Relaxed structures: amorphous Si39Ge35B26 oxide

A learned potential made each cell by melting and quenching, and DFT then relaxed it at 0 K.

A cell of the glass, with its volume free (B10Ge12O67Si14), relaxed in r2SCAN+rVV10:
103
Lattice="11.2734 0 0 0 11.2734 0 0 0 11.2734" pbc="T T T"
Si 6.255 5.934 0.149
O 10.277 7.042 0.256
Ge 10.976 2.56 0.446
O 2.728 5.16 0.372
O 2.306 7.344 0.636
O 0.309 9.528 0.577
Si 7.811 10.543 0.957
O 1.267 2.306 1.193
B 1.989 6.058 1.153
Ge 10.317 8.497 1.245
O 6.255 10.302 1.344
O 8.755 9.277 1.359
O 9.633 2.93 1.519
O 8.344 0.611 1.658
O 3.714 0.764 1.715
O 6.47 5.735 1.725
O 1.172 5.845 2.195
Ge 4.834 10.771 2.25
Ge 2.496 1.879 2.369
O 3.83 9.359 2.354
Si 9.037 1.774 2.505
O 3.446 3.317 2.781
O 10.809 7.977 2.795
O 4.268 6.63 2.966
Si 5.692 5.876 3.148
O 10.345 1.235 3.271
Si 0.673 6.944 3.317
O 7.894 2.295 3.557
Ge 3.615 8.134 3.572
B 4.467 3.333 3.701
O 5.403 4.36 3.71
O 5.641 11.19 3.741
O 1.651 1.215 3.776
O 1.931 7.852 3.799
O 6.539 6.814 4.167
O 8.379 4.934 4.262
Si 0.179 1.529 4.407
O 0.06 6.144 4.545
O 4.575 2.356 4.651
O 0.214 3.103 4.922
Ge 7.851 3.413 4.871
Ge 5.133 0.787 5.144
Ge 7.955 6.436 5.143
O 4.304 8.655 5.105
O 9.323 7.451 5.212
O 10.882 0.631 5.631
B 10.56 6.729 5.642
O 3.862 0.007 6.037
O 6.579 0.979 6.101
O 9.069 2.999 6.229
O 6.692 3.636 6.171
Ge 10.678 3.935 6.221
O 1.725 9.357 6.302
Ge 3.465 9.593 6.334
O 10.088 5.535 6.406
O 0.082 7.649 6.421
B 1.349 8.033 6.502
O 7.291 6.213 6.782
O 2.428 7.183 6.804
B 0.045 0.677 6.915
O 1.404 0.677 7.078
B 6.803 0.777 7.443
O 3.031 4.798 7.426
B 6.183 5.858 7.448
O 4.981 6.472 7.432
O 3.14 2.505 7.594
Ge 7.752 3.356 7.631
O 0.035 3.585 7.831
Si 3.379 6.349 7.759
O 6.679 10.784 7.92
O 10.456 0.843 7.983
B 3.521 3.709 8.041
O 3.997 9.193 7.974
Si 2.32 1.304 8.247
O 7.173 1.821 8.265
O 6.404 4.749 8.372
O 3.378 0.286 8.855
O 8.883 3.861 8.866
O 4.36 3.791 9.144
Si 10.462 4.231 9.085
O 10.649 5.813 9.108
O 3.098 6.627 9.324
O 6.785 8.332 9.288
Si 3.738 10.075 9.327
Si 11.205 0.754 9.447
O 1.276 1.7 9.43
B 5.551 4.32 9.442
O 9.083 7.894 9.401
Ge 6.665 10.056 9.499
O 0.413 10.512 9.467
O 0.512 8.01 9.632
B 7.816 7.6 9.798
Si 10.446 7.16 9.909
O 5.081 10.207 10.198
O 2.616 9.455 10.308
Si 1.005 9.345 10.391
O 11.033 3.821 10.539
O 7.855 10.692 10.598
O 5.977 4.485 10.71
O 7.542 6.596 10.701
O 10.398 1.174 10.777
Si 3.345 6.527 10.902
O 4.91 6.811 11.166

A cell of the glass, with its volume free (B8Ge13O66Si14), relaxed in r2SCAN+rVV10:
101
Lattice="11.5437 0 0 0 11.5437 0 0 0 11.5437" pbc="T T T"
Si 3.668 8.506 0.195
O 5.817 0.824 0.445
O 3.722 3.833 0.453
Si 5.078 4.679 0.63
O 10.755 5.015 0.602
O 2.542 9.593 0.589
O 3.516 0.467 0.747
Si 2.141 4.132 0.73
O 6.333 3.767 1.033
O 8.269 2.098 1.145
O 1.954 5.54 1.522
Si 7.884 8.161 1.456
Si 2.517 10.972 1.454
O 0.972 11.508 1.544
O 1.532 2.942 1.648
O 9.22 7.261 1.576
O 4.33 8.032 1.604
O 4.824 5.771 1.777
B 5.27 7.058 1.798
O 6.602 7.283 1.924
Ge 10.002 5.767 1.997
Ge 7.657 3.443 2.121
O 8.092 9.463 2.406
O 8.847 4.609 2.651
Si 0.212 0.331 2.941
O 10.144 0.352 2.982
B 1.207 2.904 2.985
O 3.005 10.721 3.005
Ge 1.4 5.623 3.189
O 11.265 6.186 3.153
O 0.741 1.748 3.518
O 6.674 3.222 3.546
B 7.534 9.881 3.579
O 1.32 3.985 3.813
O 6.316 9.361 3.931
O 0.603 10.732 4.021
O 2.637 6.372 4.172
O 2.014 8.616 4.267
Si 2.102 10.225 4.274
Si 9.298 0.4 4.374
O 8.167 10.785 4.383
O 8.612 1.859 4.483
B 2.968 7.674 4.473
Si 7.146 2.432 4.867
O 4.207 7.976 4.982
O 6.144 1.204 5.177
Ge 5.484 9.106 5.431
O 10.206 0.239 5.686
O 2.666 10.729 5.701
O 7.118 3.341 6.191
O 8.583 5.858 6.256
O 5.174 10.517 6.406
O 1.144 0.789 6.542
O 6.45 8.188 6.557
Ge 5.968 0.483 6.748
B 2.233 11.515 6.737
B 9.782 5.441 6.804
Ge 7.27 4.883 6.927
Si 11.174 0.405 6.953
O 9.901 4.08 7.018
O 5.685 5.618 7.03
O 10.753 6.334 7.151
O 7.501 0.457 7.607
O 4.923 1.494 7.706
Ge 5.619 7.219 7.745
O 11.328 10.487 7.667
O 10.587 1.527 7.973
O 2.864 11.503 7.952
O 0.874 3.821 8.076
O 3.965 7.71 8.089
Ge 10.785 3.226 8.26
B 10.384 9.772 8.351
O 7.751 4.833 8.6
Si 11.194 7.015 8.557
O 1.254 7.144 8.632
O 10.557 8.475 8.681
O 9.238 10.375 8.722
Si 3.772 1.042 8.753
O 3.255 5.152 8.923
Si 7.908 11.206 8.974
O 2.945 2.328 9.24
Ge 2.872 6.845 9.152
O 6.671 10.186 9.213
Ge 2.153 3.844 9.251
O 6.52 7.383 9.25
O 10.583 6.122 9.76
O 10.21 3.519 9.891
O 4.422 0.422 10.088
O 6.779 2.795 10.121
Ge 7.072 4.519 10.157
Ge 6.449 8.824 10.246
O 8.18 0.515 10.323
Si 10.025 4.929 10.69
O 5.599 5.308 10.746
O 1.432 4.138 10.818
O 3.04 7.303 10.839
O 4.878 9.184 10.904
O 8.444 5.055 11.124
Ge 7.247 1.6 11.317
B 4.585 0.575 11.437
O 7.674 8.655 11.468

A cell of the glass, with its volume free (B10Ge12O65Si13), relaxed in r2SCAN+rVV10:
100
Lattice="11.2254 0 0 0 11.2254 0 0 0 11.2254" pbc="T T T"
Ge 10.325 1.396 0.095
O 2.809 3.857 0.272
O 0.626 2.147 0.484
O 2.968 6.463 0.483
Ge 1.084 3.835 0.597
Si 8.302 3.671 0.782
Ge 3.938 7.875 0.816
O 7.656 8.847 1.083
O 6.07 0.522 1.305
O 9.743 0.414 1.42
O 7.025 2.951 1.449
O 5.477 7.389 1.461
O 10.338 6.924 1.698
O 0.756 8.609 1.706
O 9.276 4.298 1.913
B 10.727 8.182 2.044
Si 6.84 7.921 2.134
O 3.278 8.878 2.066
O 0.864 4.464 2.231
Si 6.393 1.736 2.312
Ge 9.25 5.911 2.595
O 7.655 6.592 2.552
O 9.848 9.052 2.691
Ge 10.216 10.745 2.818
O 5.02 2.251 2.996
Ge 1.817 8.997 3.102
O 0.797 10.839 3.105
B 1.503 0.818 3.353
O 7.502 1.217 3.362
O 0.778 1.956 3.405
O 2.839 0.764 3.524
B 4.517 3.409 3.523
O 6.57 8.773 3.482
Ge 1.464 3.586 3.624
O 3.182 3.65 3.636
O 5.376 4.391 3.929
O 5.165 10.634 3.956
O 9.485 0.2 4.235
O 9.852 5.768 4.23
B 8.424 1.073 4.333
O 0.776 8.078 4.259
B 5.699 9.406 4.302
O 2.788 9.605 4.448
Si 3.662 10.945 4.484
O 7.82 4.859 4.943
O 0.849 4.172 5.155
B 9.05 5.359 5.254
Ge 6.151 4.783 5.418
O 8.289 1.777 5.499
O 5.314 8.883 5.508
B 0.427 8.33 5.558
O 5.432 6.268 5.941
O 3.695 0.328 5.974
O 10.418 7.87 5.985
O 10.503 2.333 6.213
O 1.931 2.183 6.332
B 9.169 2.261 6.442
Si 0.651 3.162 6.433
O 1.178 9.01 6.47
O 5.888 3.492 6.563
O 9.483 5.364 6.56
Si 5.578 7.732 6.605
Si 2.735 1.01 7.081
O 7.097 7.967 7.149
Ge 10.246 6.762 7.305
O 8.597 2.7 7.606
O 1.631 0.011 7.692
Ge 6.846 2.623 7.741
O 6.271 0.986 7.888
O 0.661 3.823 7.898
O 4.555 7.836 7.868
Si 1.224 9.694 7.93
O 0.54 6.532 8.136
O 3.697 1.531 8.278
O 4.631 10.307 8.536
O 9.19 7.241 8.587
Si 7.591 7.377 8.574
O 6.839 5.941 8.674
O 11.035 9.621 8.727
Si 4.96 0.633 8.79
O 2.354 8.962 8.819
Si 3.964 8.9 8.947
Ge 1.07 5.112 8.99
O 6.426 3.226 9.326
O 2.78 5.311 9.287
B 10.338 10.274 9.707
O 7.181 8.324 9.802
O 10.607 0.386 9.927
Ge 6.501 4.831 9.954
O 5.14 0.895 10.386
O 9.405 9.6 10.445
O 0.296 4.777 10.55
O 4.312 8.621 10.502
O 7.078 10.803 10.604
O 5.014 5.181 10.742
Si 3.42 5.193 10.792
Si 7.845 9.398 10.815
O 9.111 2.611 11.072
O 7.797 4.922 11.106
B 6.092 0.336 11.184

A cell of the glass, with its volume free (B8Ge12O64Si14), relaxed in r2SCAN+rVV10:
98
Lattice="11.5066 0 0 0 11.5066 0 0 0 11.5066" pbc="T T T"
B 7.079 2.054 0.141
O 9.392 7.349 0.366
O 6.076 2.903 0.532
Si 6.414 4.51 0.543
O 10.122 1.457 0.605
B 8.113 7.627 0.733
Ge 0.35 1.52 0.827
O 10.553 4.927 0.815
O 2.584 6.006 0.759
O 5.145 5.376 1.021
O 0.802 11.435 1.366
O 7.604 4.807 1.595
Si 3.791 5.7 1.807
O 0.672 2.868 1.924
O 7.627 7.158 1.925
Ge 11.182 4.274 2.285
O 2.734 9.477 2.269
B 7.85 5.9 2.399
Ge 1.699 10.839 2.712
O 3.991 7.009 2.768
O 3.572 4.448 2.853
O 0.563 5.596 3
O 10.273 8.115 2.972
O 2.599 0.674 3.36
O 9.879 3.882 3.363
Ge 3.072 8.276 3.495
O 8.272 5.667 3.677
B 1.351 6.057 3.981
O 1.51 7.492 4.045
O 0.747 10.204 4.016
Ge 11.297 8.721 4.094
B 9.086 4.694 4.159
Si 3.342 4.263 4.457
O 2.118 5.295 4.793
Si 2.608 1.164 4.909
O 3.122 2.712 4.867
O 3.918 8.919 4.864
O 4.525 4.866 5.42
O 9.175 4.528 5.525
O 1.127 1.061 5.563
O 0.181 3.596 5.748
O 3.53 0.133 5.767
O 11.131 8.755 5.842
O 11.133 6.176 5.914
Ge 3.937 10.006 6.238
Si 10.606 4.69 6.268
Ge 0.192 2.074 6.601
O 10.042 1.523 6.734
Si 11.269 7.509 6.84
O 5.597 10.15 6.8
O 7.382 0.854 7.027
Si 4.34 5.32 6.965
O 3.717 6.803 7.212
O 1.186 7.432 7.555
O 3.041 9.299 7.571
O 3.298 4.256 7.656
Ge 8.698 1.629 7.85
O 5.774 5.307 7.767
O 9.366 10.089 7.786
Ge 6.111 11.468 7.814
O 10.587 4.499 7.859
O 10.13 7.554 7.992
Si 2.682 7.771 8.02
O 4.857 1.163 8.08
O 0.906 2.16 8.198
O 8.252 3.236 8.425
Si 9.262 8.708 8.703
O 7.803 8.127 9.014
O 2.563 0.31 9.101
Si 10.007 10.88 9.103
O 0.043 11.318 9.077
Ge 9.574 4.124 9.211
O 9.116 0.713 9.314
Si 1.111 0.991 9.32
Si 3.093 4.132 9.263
Si 3.902 1.153 9.389
Ge 5.677 5.768 9.461
O 6.541 10.937 9.453
O 2.688 7.513 9.64
O 3.467 2.659 9.754
O 1.692 4.744 9.82
O 5.72 7.469 9.8
O 4.13 5.166 9.984
O 9.864 9.524 10.025
O 9.484 5.623 10.055
B 6.96 8.015 10.085
O 10.341 2.957 10.274
B 6.069 0.181 10.523
O 6.817 4.988 10.533
O 4.741 0.505 10.614
Ge 1.9 6.299 10.66
O 1.136 1.647 10.796
O 0.266 6.845 10.925
B 9.566 2.318 11.212
Si 10.347 6.192 11.327
O 6.949 0.711 11.424
O 8.261 2.673 11.353
O 7.27 8.301 11.383

A cell of the glass, with its volume free (B10Ge12O65Si13), relaxed in r2SCAN+rVV10:
100
Lattice="11.4502 0 0 0 11.4502 0 0 0 11.4502" pbc="T T T"
O 8.777 8.872 0.115
Ge 6.038 4.076 0.24
O 6.339 7.781 0.262
O 8.037 0.188 0.398
Si 8.999 4.985 0.533
O 3.842 9.052 0.549
B 6.698 11.39 0.52
B 0.407 10.143 0.63
Si 5.472 9.075 0.677
O 10.653 10.787 0.658
O 7.62 4.236 0.961
O 5.925 0.707 1.339
O 4.895 3.811 1.51
O 1.231 10.201 1.724
O 9.917 5.35 1.806
Ge 2.885 9.669 1.917
O 5.773 9.347 2.256
O 3.687 11.066 2.561
Si 5.006 0.536 2.675
B 5.152 3.118 2.668
O 4.403 2.011 2.96
O 2.844 8.34 3.044
O 2.673 6.012 3.087
B 3.451 7.117 3.215
Si 10.495 5.446 3.312
O 0.581 4.925 3.395
O 6.163 3.482 3.5
O 4.81 7.005 3.505
B 1.847 5.229 3.832
O 10.44 6.994 3.79
Ge 5.616 8.546 3.804
O 6.052 0.144 3.862
O 8.924 11.196 4.023
O 9.522 4.518 4.225
O 7.217 8.927 4.444
O 0.26 0.418 4.518
O 10.751 9.206 4.512
Ge 7.362 10.707 4.596
B 9.375 3.245 4.697
B 10.9 7.874 4.732
O 10.4 2.358 4.757
B 0.154 1.742 4.884
O 4.6 9.409 4.928
Ge 10.379 10.836 4.941
Si 6.592 3.256 5.038
O 2.327 4.722 5.012
O 8.147 2.797 5.116
O 1.255 2.345 5.408
O 6.356 4.706 5.704
O 0.13 7.394 5.829
O 5.686 2.181 5.864
Si 1.576 3.776 6.088
O 7.226 11.188 6.281
O 0.184 4.479 6.565
Ge 4.703 9.477 6.662
O 10.146 11.183 6.667
Ge 5.927 0.772 6.859
O 4.531 11.177 7.054
O 3.434 8.441 7.182
O 8.727 8.832 7.21
O 7.579 6.495 7.3
O 2.499 3.571 7.407
Ge 6.484 5.154 7.359
O 6.095 8.732 7.379
Ge 0.056 7.538 7.56
Si 7.458 8.019 7.817
O 4.918 5.662 7.916
Ge 9.759 10.05 7.931
Si 11.025 4.762 8.042
O 10.441 6.27 8.124
O 11.207 9.111 8.248
O 1.577 7.121 8.291
O 9.892 3.678 8.388
O 7.049 3.852 8.36
O 6.33 1.259 8.468
Si 2.797 8.13 8.632
Si 2.124 3.666 8.995
O 0.754 4.518 9.133
O 2.385 9.591 9.177
Si 6.932 2.514 9.269
O 7.54 8.017 9.42
O 9.245 10.784 9.419
O 1.896 2.175 9.578
Ge 4.373 5.719 9.573
O 1.011 0.007 9.7
O 3.742 7.342 9.699
B 0.82 1.348 9.753
O 8.411 2.143 9.8
Si 9.819 2.913 9.825
O 3.276 4.396 9.849
B 1.409 10.173 9.913
O 11.005 1.828 9.973
O 5.979 2.745 10.559
O 5.645 5.493 10.735
O 9.858 4.003 11.021
Si 7.797 7.723 10.973
O 0.874 9.474 10.968
O 8.557 6.324 11.189
Ge 9.199 10.514 11.163
O 6.124 10.32 11.31

A cell of the glass, with its volume free (B8Ge12O64Si14), relaxed in r2SCAN+rVV10:
98
Lattice="11.0462 0 0 0 11.0462 0 0 0 11.0462" pbc="T T T"
Si 2.216 8.081 0.021
O 1.864 2.975 0.14
O 6.547 4.074 0.133
O 0.128 5.055 0.391
O 9.662 10.859 0.368
O 4.008 4.73 0.566
O 3.546 8.738 0.641
O 5.345 10.601 0.633
Ge 3.524 3.066 0.733
O 6.043 8.036 0.997
Si 0.741 3.718 1.078
O 1.041 8.062 1.146
Si 4.941 9.186 1.313
O 10.625 2.672 1.447
Ge 6.767 3.955 1.848
Si 9.8 10.887 1.974
O 8.454 3.8 2.129
O 6.061 2.446 2.392
O 3.357 2.57 2.417
B 1.199 7.649 2.448
O 0.336 10.966 2.357
O 1.479 3.994 2.52
O 9.015 1.114 2.618
Si 9.477 2.665 2.603
O 9.113 9.535 2.573
O 6.025 5.275 2.699
O 8.451 6.606 2.78
O 2.417 7.148 2.845
Ge 9.483 7.865 2.849
O 4.83 9.416 2.901
B 2.141 2.863 2.996
O 0.127 7.723 3.303
Ge 1.189 0.299 3.832
O 2.518 10.235 3.819
O 1.59 2.011 3.906
O 4.519 0.822 4.05
Si 4.124 10.316 4.041
Ge 5.628 2.13 4.051
O 9.944 3.116 4.088
B 2.802 6.779 4.12
Ge 5.429 5.25 4.342
O 3.997 6.193 4.358
O 7.087 1.588 4.816
O 5.056 3.595 4.843
B 9.904 4.26 4.851
O 11.028 5.027 4.927
O 1.982 7.084 5.169
O 0.175 11 5.191
O 8.743 4.573 5.526
O 6.504 5.972 5.519
O 4.534 9.682 5.462
O 8.972 0.482 5.562
O 8.893 7.261 5.678
B 10.278 0.711 5.846
B 7.825 1.169 5.867
Ge 0.853 6.088 6.005
Si 8.017 5.925 6.065
B 9.676 7.715 6.743
O 10.619 1.654 6.785
O 1.851 5.016 6.94
O 10.939 7.219 6.936
Si 5.011 10.183 6.91
O 4.938 0.804 7.021
O 6.591 9.776 7.042
O 7.474 1.385 7.174
O 8.056 6.014 7.707
O 9.2 8.599 7.657
O 1.463 10.913 7.87
Si 6.081 1.465 7.996
O 4.005 9.492 7.989
Ge 0.647 1.395 8.134
O 1.922 2.581 8.088
Si 1.949 4.184 8.315
Ge 7.811 9.46 8.27
O 6.13 2.955 8.654
Ge 2.63 10.121 8.877
O 8.72 10.771 8.937
O 3.328 4.601 9.062
O 0.655 4.521 9.197
Si 8.644 5.718 9.197
O 5.927 0.495 9.316
O 8.67 4.104 9.322
O 6.79 8.773 9.491
O 10.676 1.4 9.558
O 10.142 6.203 9.583
O 5.017 6.509 9.831
O 1.747 8.922 9.768
Ge 7.347 3.163 9.935
O 3.319 0.179 10.033
Si 9.31 0.677 10.092
B 11.031 5.285 10.083
Si 3.751 5.606 10.261
O 7.755 6.375 10.37
Si 4.823 0.531 10.514
O 8.162 1.75 10.544
Ge 6.38 7.397 10.458
O 2.485 6.571 10.563
O 4.692 2.061 11.014
